Relaxed surfaces of Ba3Cu2Ge2 (Immm)

Miller indices refer to the conventional cell with roughly a = 4.3 Å, b = 5.0 Å, c = 19.4 Å. A slab's termination, or an adsorbate's site, needn't be the most stable one. Unless it was free, the lattice is the bulk crystal's, which may come from another functional.

A (001) slab (6 Ba, 4 Cu and 4 Ge atoms), relaxed in r2SCAN+rVV10:
14
Lattice="4.3309 0 0 0 4.9344 0 0 0 32.3235" pbc="T T F"
Ba 2.165 0 7.833
Ge 0 2.467 8.994
Cu 2.165 2.467 10.122
Ba 0 0 11.421
Cu 2.165 2.467 12.709
Ge 0 2.467 13.84
Ba 2.165 0 14.929
Ba 0 2.467 17.394
Ge 2.165 0 18.483
Cu 0 0 19.615
Ba 2.165 2.467 20.902
Cu 0 0 22.202
Ge 2.165 0 23.33
Ba 0 2.467 24.49
